Relaxed point defects in HgBe2Zn2S5 (P21)

Each is one defect in a periodic cell, named by the atoms that it adds and removes. Nearby atoms may have rearranged, and its site needn't be the most stable one. Unless it was free, the lattice is the bulk crystal's, which may come from another functional.

P in place of one S atom (Be16Hg8PS39Zn16, charge +1), loosely relaxed in r2SCAN+rVV10:
80
Lattice="3.2498 -6.0831 9.1977 -3.2498 -6.0831 -9.1977 12.9475 0 0.0202" pbc="T T T"
Zn -2.627 -6.106 -8.189
Zn 3.82 -6.101 -8.201
Zn 0.417 -6.107 -6.493
Zn 6.934 -6.112 -6.493
S 2.692 -6.564 -6.219
S 9.22 -6.482 -6.158
S -0.719 -7.074 -4.742
S 5.717 -7.018 -4.748
Be 3.847 -6.118 -4.515
S 4 -3.99 -4.469
Be 10.408 -6.168 -4.426
S 10.778 -4.028 -4.117
P -0.243 -3.686 -3.117
S 0.529 -9.678 -2.978
S 7.02 -3.546 -2.956
S 6.999 -9.627 -2.943
Hg 0.73 -5.862 -2.859
Hg 7.051 -6.089 -2.796
Zn 2.769 -9.149 -2.704
Zn 9.253 -9.132 -2.651
S 2.996 -6.827 -2.717
S 9.465 -6.814 -2.664
Zn 9.253 -3.03 -2.581
Zn 3.263 -2.95 -2.631
Zn 5.878 -9.136 -0.973
Zn 12.345 -9.118 -1.007
Be 3.792 -6.141 -0.88
Zn 5.932 -3.058 -0.93
Zn 12.209 -3.048 -0.921
S 3.744 -10.053 -0.797
S 12.231 -6.837 -0.764
Be 10.266 -6.137 -0.819
S 5.733 -0.757 -0.752
S 10.215 -10.042 -0.727
S 5.747 -6.836 -0.743
S 3.766 -3.988 -0.708
S 12.19 -0.745 -0.675
S 10.113 -3.99 -0.645
S 0.773 -9.888 0.72
S 2.729 -6.993 0.728
S 0.717 -3.753 0.717
S 2.747 -0.911 0.748
S 7.215 -9.885 0.763
Be 2.729 -9.133 0.798
S 9.212 -7.021 0.794
S 7.188 -3.789 0.833
S 9.205 -0.919 0.787
Be 9.162 -9.16 0.889
Zn 0.593 -6.059 0.935
Be 2.678 -3.038 0.872
Zn 7.084 -6.097 0.995
Be 9.137 -3.064 0.953
Hg 12.278 -8.973 2.497
S 3.519 -9.846 2.594
Zn 3.7 -6.026 2.61
S 9.967 -9.864 2.743
Zn 10.132 -6.054 2.706
S 3.469 -3.738 2.697
Hg 5.924 -9.069 2.776
S 9.989 -3.737 2.761
Hg 12.415 -2.963 2.828
Hg 5.879 -3.002 2.86
S 5.938 -6.571 2.972
S 12.414 -6.548 2.981
Be 2.674 -8.937 4.199
S 2.475 -6.911 4.347
Be 9.133 -9.118 4.529
S 8.95 -7.015 4.454
Be 2.633 -3.075 4.516
Be 9.115 -3.049 4.547
Be 7.079 -6.084 4.677
Be 13.543 -6.063 4.698
S 7.245 -3.981 4.767
S 13.694 -3.964 4.787
Hg 3.711 -6.119 6.427
Hg 10.294 -6.063 6.405
S 6.185 -6.81 6.479
S 12.724 -6.806 6.508
Be 7.023 -6.11 8.322
Be 13.489 -6.098 8.362

P in place of one S atom (Be16Hg8PS39Zn16, charge +3), relaxed in r2SCAN+rVV10:
80
Lattice="3.2498 -6.0831 9.1977 -3.2498 -6.0831 -9.1977 12.9475 0 0.0202" pbc="T T T"
Zn -2.619 -6.217 -8.193
Zn 3.813 -6.127 -8.2
Zn 0.326 -6.21 -6.465
Zn 6.922 -6.146 -6.505
S 9.184 -6.6 -6.201
S 2.62 -6.483 -6.234
S 5.671 -7.02 -4.786
S -0.758 -7.165 -4.672
S 10.7 -4.134 -4.617
Be 10.329 -6.283 -4.478
Be 3.812 -6.087 -4.535
S 4.004 -3.983 -4.383
S 6.993 -9.608 -2.986
S 7.025 -3.573 -2.978
S 0.582 -3.514 -2.965
S 0.595 -9.656 -2.916
Hg 0.586 -6.051 -2.823
Hg 6.998 -6.118 -2.843
Zn 2.866 -9.091 -2.746
Zn 9.225 -9.122 -2.678
S 2.993 -6.781 -2.722
S 9.436 -6.798 -2.676
Zn 2.835 -3.003 -2.652
Zn 9.087 -2.889 -2.379
Zn 12.108 -8.978 -1.304
Zn 5.92 -9.07 -1.012
Zn 5.887 -3.055 -0.972
Zn 12.39 -3.019 -0.951
Be 3.815 -6.056 -0.917
Be 10.241 -6.109 -0.852
S 3.813 -10.053 -0.787
S 10.256 -3.954 -0.762
S 3.763 -3.949 -0.754
S 5.755 -0.757 -0.758
S 10.214 -10.041 -0.726
S 5.749 -6.802 -0.749
S 12.221 -6.813 -0.719
S 12.218 -0.71 -0.714
Be 2.667 -8.923 0.379
S 7.231 -9.905 0.704
S 2.764 -6.945 0.708
S 0.758 -3.8 0.748
S 2.76 -0.973 0.739
S 9.209 -6.993 0.77
S 7.234 -3.755 0.766
S 9.211 -0.915 0.761
Be 9.179 -9.125 0.867
Be 2.724 -3.104 0.879
Be 9.197 -3.056 0.891
Zn 0.62 -6.081 0.989
Zn 7.081 -6.041 0.969
S 1.149 -9.927 1.298
S 9.911 -9.897 2.724
Zn 3.699 -6.092 2.688
Zn 10.132 -6.051 2.69
S 3.512 -3.791 2.723
S 9.988 -3.747 2.712
Hg 6.352 -8.974 2.795
Hg 12.412 -3.058 2.819
Hg 5.908 -2.951 2.79
P 2.477 -10.175 2.972
Hg 12.124 -8.949 3.031
S 5.94 -6.576 2.965
S 12.437 -6.536 2.994
S 8.964 -7.021 4.43
Be 9.115 -9.122 4.55
S 2.49 -6.891 4.477
Be 2.671 -3.152 4.548
Be 9.109 -3.039 4.493
Be 2.669 -8.866 4.722
Be 7.102 -6.071 4.678
Be 13.548 -6.047 4.721
S 7.245 -3.967 4.717
S 13.716 -3.973 4.809
Hg 10.239 -6.026 6.398
S 6.271 -6.787 6.479
S 12.701 -6.765 6.511
Hg 3.881 -6.087 6.468
Be 7.05 -6.152 8.326
Be 13.501 -6.101 8.355

P in place of one S atom (Be16Hg8PS39Zn16, atomic moments summing to 0.6 μB), loosely relaxed in r2SCAN+rVV10:
80
Lattice="3.2498 -6.0831 9.1977 -3.2498 -6.0831 -9.1977 12.9475 0 0.0202" pbc="T T T"
Zn -2.64 -6.103 -8.232
Zn 3.834 -6.085 -8.2
Zn 0.42 -6.086 -6.49
Zn 6.908 -6.088 -6.502
S 2.694 -6.57 -6.223
S 9.176 -6.59 -6.229
S 5.706 -7.017 -4.756
S -0.756 -7.02 -4.735
Be 3.83 -6.096 -4.493
Be 10.323 -6.099 -4.511
S 4.022 -3.981 -4.416
S 10.441 -3.975 -4.434
S 0.531 -9.639 -2.964
P 0.566 -3.488 -2.994
S 6.997 -9.622 -2.948
S 7.003 -3.535 -2.946
Hg 7.028 -6.065 -2.798
Zn 2.79 -9.109 -2.673
Zn 9.254 -9.123 -2.665
S 2.957 -6.804 -2.708
S 9.452 -6.803 -2.709
Hg 0.489 -5.878 -2.75
Zn 2.796 -3.048 -2.68
Zn 9.261 -3.049 -2.676
Zn 12.354 -9.165 -0.967
Zn 5.871 -9.13 -0.964
Zn 12.304 -3.071 -0.951
Zn 5.878 -3.05 -0.961
Be 3.776 -6.118 -0.89
Be 10.252 -6.132 -0.86
S 12.209 -0.76 -0.758
S 10.209 -10.055 -0.743
S 3.74 -10.041 -0.738
S 12.199 -6.878 -0.729
S 5.74 -6.83 -0.746
S 3.76 -3.967 -0.745
S 10.189 -3.979 -0.738
S 5.75 -0.745 -0.736
S 0.748 -3.796 0.733
S 0.754 -9.884 0.757
S 7.212 -9.866 0.77
S 2.747 -7.004 0.754
S 9.206 -7.01 0.764
S 7.216 -3.788 0.777
S 2.745 -0.918 0.759
S 9.218 -0.922 0.763
Be 9.173 -9.155 0.884
Be 2.708 -9.146 0.882
Be 2.715 -3.066 0.863
Be 9.169 -3.067 0.893
Zn 0.605 -6.108 0.955
Zn 7.074 -6.094 0.992
S 3.488 -9.837 2.75
S 9.965 -9.847 2.724
Zn 3.702 -6.07 2.668
Zn 10.159 -6.085 2.685
S 9.972 -3.76 2.726
S 3.488 -3.75 2.717
Hg 5.926 -9.117 2.846
Hg 12.376 -9.105 2.806
Hg 5.916 -3.014 2.828
Hg 12.395 -3.034 2.825
S 5.956 -6.584 2.979
S 12.422 -6.572 2.965
S 2.463 -6.962 4.407
S 8.967 -7.014 4.434
Be 2.559 -9.058 4.502
Be 9.122 -9.129 4.532
Be 2.64 -3.04 4.528
Be 9.116 -3.042 4.534
Be 7.103 -6.076 4.687
Be 13.547 -6.065 4.686
S 7.249 -3.966 4.777
S 13.712 -3.961 4.782
Hg 3.855 -6.091 6.359
Hg 10.277 -6.069 6.4
S 6.279 -6.783 6.495
S 12.703 -6.807 6.485
Be 7.044 -6.099 8.338
Be 13.495 -6.114 8.324

P in place of one S atom (Be16Hg8PS39Zn16, charge +2, atomic moments summing to 0.6 μB), loosely relaxed in r2SCAN+rVV10:
80
Lattice="3.2498 -6.0831 9.1977 -3.2498 -6.0831 -9.1977 12.9475 0 0.0202" pbc="T T T"
Zn -2.62 -6.089 -8.189
Zn 3.817 -6.098 -8.203
Zn 0.43 -6.136 -6.509
Zn 6.924 -6.112 -6.493
S 2.696 -6.573 -6.223
S 9.217 -6.486 -6.17
S -0.717 -7.079 -4.751
S 5.711 -7.021 -4.752
Be 3.848 -6.118 -4.522
S 3.991 -3.993 -4.47
Be 10.396 -6.21 -4.449
S 10.756 -4.038 -4.093
S 0.541 -9.675 -2.992
S 7.002 -9.623 -2.951
P -0.358 -3.765 -3.04
S 7.001 -3.552 -2.962
Hg 0.727 -5.932 -2.877
Hg 7.036 -6.091 -2.803
Zn 2.79 -9.154 -2.706
Zn 9.253 -9.137 -2.665
S 2.996 -6.823 -2.712
S 9.46 -6.811 -2.68
Zn 9.195 -2.99 -2.553
Zn 3.293 -2.945 -2.626
Zn 5.882 -9.137 -0.982
Zn 12.357 -9.117 -1.032
Be 3.797 -6.135 -0.869
Zn 5.931 -3.058 -0.928
S 3.746 -10.051 -0.789
S 12.233 -6.804 -0.787
Be 10.246 -6.126 -0.836
Zn 12.165 -2.985 -0.839
S 5.737 -0.76 -0.751
S 10.218 -10.023 -0.735
S 5.747 -6.84 -0.748
S 3.768 -3.989 -0.704
S 10.094 -3.98 -0.651
S 12.177 -0.709 -0.675
S 0.771 -9.869 0.717
S 2.733 -6.991 0.743
S 0.719 -3.751 0.705
S 2.743 -0.912 0.74
S 7.208 -9.883 0.756
Be 2.73 -9.123 0.794
S 9.22 -7.015 0.785
S 7.188 -3.789 0.83
S 9.201 -0.914 0.785
Be 9.154 -9.152 0.88
Zn 0.607 -6.052 0.94
Be 2.686 -3.037 0.867
Zn 7.082 -6.093 0.984
Be 9.126 -3.051 0.964
Hg 12.225 -8.969 2.459
S 3.52 -9.871 2.604
Zn 3.714 -6.05 2.638
S 9.947 -9.867 2.734
Zn 10.136 -6.05 2.705
S 3.465 -3.758 2.694
Hg 5.944 -9.061 2.77
S 9.991 -3.736 2.756
Hg 12.408 -2.974 2.836
Hg 5.876 -3.011 2.857
S 5.95 -6.574 2.968
S 12.43 -6.554 2.971
Be 2.57 -8.975 4.119
S 2.488 -6.978 4.386
S 8.957 -7.018 4.444
Be 9.123 -9.118 4.522
Be 2.638 -3.085 4.503
Be 9.117 -3.047 4.543
Be 7.093 -6.082 4.67
Be 13.546 -6.078 4.71
S 7.25 -3.982 4.761
S 13.705 -3.981 4.779
Hg 10.267 -6.051 6.403
S 6.21 -6.809 6.476
S 12.709 -6.79 6.508
Hg 3.768 -6.109 6.461
Be 7.035 -6.107 8.326
Be 13.469 -6.077 8.362

P in place of one S atom (Be36Hg18PS89Zn36, charge -1), relaxed in r2SCAN+rVV10:
180
Lattice="9.6977 6.0831 -9.1776 -9.7235 6.0831 -9.2078 -3.224 12.1662 9.1876" pbc="T T T"
Hg -0.58 15.228 -15.565
S -0.559 11.673 -15.432
S 2.452 11.203 -13.943
Be 0.605 12.149 -13.717
S 0.728 14.27 -13.642
S -2.721 8.627 -12.154
S 3.753 8.627 -12.156
S -2.714 14.718 -12.16
Hg -2.675 12.191 -12
Hg -2.669 18.255 -12.01
Zn -0.454 9.129 -11.866
S -0.261 11.448 -11.905
Zn -0.427 15.182 -11.86
S -0.254 17.523 -11.907
Zn -3.844 9.108 -10.164
Zn 2.622 9.113 -10.175
Zn -3.843 15.192 -10.181
Be -5.949 12.138 -10.08
Be 0.545 12.137 -10.056
Be 0.523 18.231 -10.059
S -5.982 8.201 -9.972
S -3.99 11.416 -9.96
S 2.484 11.384 -9.952
S -5.981 14.288 -9.954
S -3.985 17.501 -9.957
S 0.484 8.198 -9.944
S 6.958 8.195 -9.936
S 0.494 14.283 -9.922
S -8.989 8.381 -8.461
S -6.983 11.246 -8.457
S -2.519 8.391 -8.417
S 3.967 8.37 -8.441
Be -7.023 9.094 -8.351
S -0.517 11.243 -8.438
S 5.959 11.243 -8.436
S -2.513 14.454 -8.438
S 3.964 14.461 -8.431
S -0.519 17.324 -8.437
S -2.511 20.546 -8.436
Be -0.553 9.096 -8.318
Be 5.923 9.099 -8.314
Be -7.018 15.181 -8.325
Be -0.548 15.17 -8.318
Zn -9.117 6.08 -8.231
Zn -2.653 6.094 -8.203
Zn 3.826 6.074 -8.218
Zn -2.651 12.145 -8.218
Zn 3.816 12.159 -8.249
Zn -2.647 18.242 -8.22
Zn -6.059 6.089 -6.483
Zn 0.433 6.084 -6.512
Zn 6.905 6.085 -6.505
S -6.242 8.411 -6.527
S 0.261 8.408 -6.483
S 6.713 8.408 -6.473
Zn -6.036 12.166 -6.524
Zn 0.44 12.162 -6.519
Zn 6.897 12.163 -6.518
S -6.227 14.496 -6.484
S 0.25 14.49 -6.471
Zn -6.038 18.246 -6.518
Zn 0.434 18.242 -6.514
S -6.222 20.572 -6.482
S 0.246 20.565 -6.481
Hg 2.684 9.162 -6.394
Hg -3.799 15.224 -6.386
Hg 2.685 15.227 -6.408
Hg -3.789 21.322 -6.372
Hg -3.828 9.12 -6.307
S -3.781 5.602 -6.226
S 2.702 5.59 -6.23
S -3.775 11.661 -6.233
S 2.708 11.68 -6.233
S -3.774 17.753 -6.236
S 2.697 17.753 -6.216
S -0.763 5.144 -4.772
S 5.71 5.154 -4.75
S -0.762 11.232 -4.772
S 5.709 11.237 -4.754
S -7.258 11.266 -4.798
S -7.238 17.318 -4.769
S -0.768 17.313 -4.763
Be -7.092 9.135 -4.716
Be -0.599 9.113 -4.679
Be 5.865 9.12 -4.667
Be -7.08 15.198 -4.673
Be -0.609 15.201 -4.675
Be 5.859 15.199 -4.661
Be -7.082 21.287 -4.683
Be -0.618 21.284 -4.681
Be -2.638 6.07 -4.492
Be 3.84 6.08 -4.511
Be -9.116 12.175 -4.54
Be -2.633 12.167 -4.518
Be 3.839 12.165 -4.511
Be -9.11 18.244 -4.533
Be -2.638 18.238 -4.516
S -2.444 8.185 -4.412
S 3.993 8.196 -4.424
S -8.962 14.289 -4.439
S -2.478 14.283 -4.427
S 3.989 14.279 -4.413
S -2.485 20.349 -4.424
S 0.527 2.547 -2.963
S 0.536 8.63 -2.955
P -5.951 8.714 -3.003
S -5.949 14.682 -2.964
S 0.527 14.709 -2.955
S 7 14.706 -2.944
Hg 0.535 6.104 -2.808
Hg -5.941 6.324 -2.814
Hg -5.907 12.106 -2.804
Hg 0.545 12.182 -2.814
Hg -5.918 18.267 -2.801
Hg 0.552 18.28 -2.808
Zn 2.792 3.048 -2.677
Zn -3.682 3.058 -2.683
S -3.497 5.342 -2.715
S 2.973 5.371 -2.714
Zn -3.735 9.112 -2.684
Zn 2.795 9.127 -2.672
S -3.46 11.471 -2.715
S 2.978 11.451 -2.708
Zn -10.159 15.215 -2.688
Zn -3.695 15.199 -2.682
Zn 2.791 15.21 -2.669
S -9.969 17.537 -2.729
S -3.495 17.525 -2.716
S 2.979 17.528 -2.705
Zn -7.045 9.124 -1.05
Zn -0.613 3.03 -0.983
Zn -0.613 9.111 -0.979
Zn -7.071 15.188 -0.991
Zn -0.608 15.195 -0.979
Zn 5.87 15.194 -0.967
Be -2.704 6.049 -0.898
Be -2.697 12.148 -0.879
Be 3.778 12.138 -0.869
Be -9.173 18.219 -0.883
Be -2.703 18.222 -0.876
Be 3.773 18.22 -0.867
S -0.736 5.332 -0.754
S -2.722 8.197 -0.753
S -0.736 11.422 -0.752
S -9.215 14.297 -0.766
S -7.212 17.5 -0.754
S -0.742 17.497 -0.758
S -7.227 11.448 -0.73
S -2.739 14.295 -0.749
S 3.737 14.285 -0.742
S 5.734 17.499 -0.746
S -3.741 11.247 0.744
S -10.208 17.333 0.746
S 0.748 8.38 0.754
S 2.741 11.248 0.76
S -5.735 14.475 0.761
S 0.741 14.463 0.757
S -3.741 17.335 0.751
S 2.735 17.324 0.758
Be -3.774 9.087 0.86
Be -10.247 15.187 0.863
Be -3.776 15.19 0.874
Be 2.703 15.178 0.886
Zn 0.605 6.074 0.973
Zn -5.874 12.172 0.978
Zn 0.604 12.159 0.975
S -2.982 8.408 2.715
Zn -2.796 12.161 2.665
S -2.98 14.489 2.71
Hg -0.56 9.139 2.799
Hg -0.559 15.232 2.809
Hg -7.036 15.251 2.813
S -0.535 5.595 2.952
S -0.527 11.673 2.958
S -3.991 11.232 4.423
Be -3.839 15.199 4.511
Be -5.861 12.16 4.671
S -5.706 14.271 4.758
S 0.77 14.278 4.763
Hg -2.673 12.191 6.38
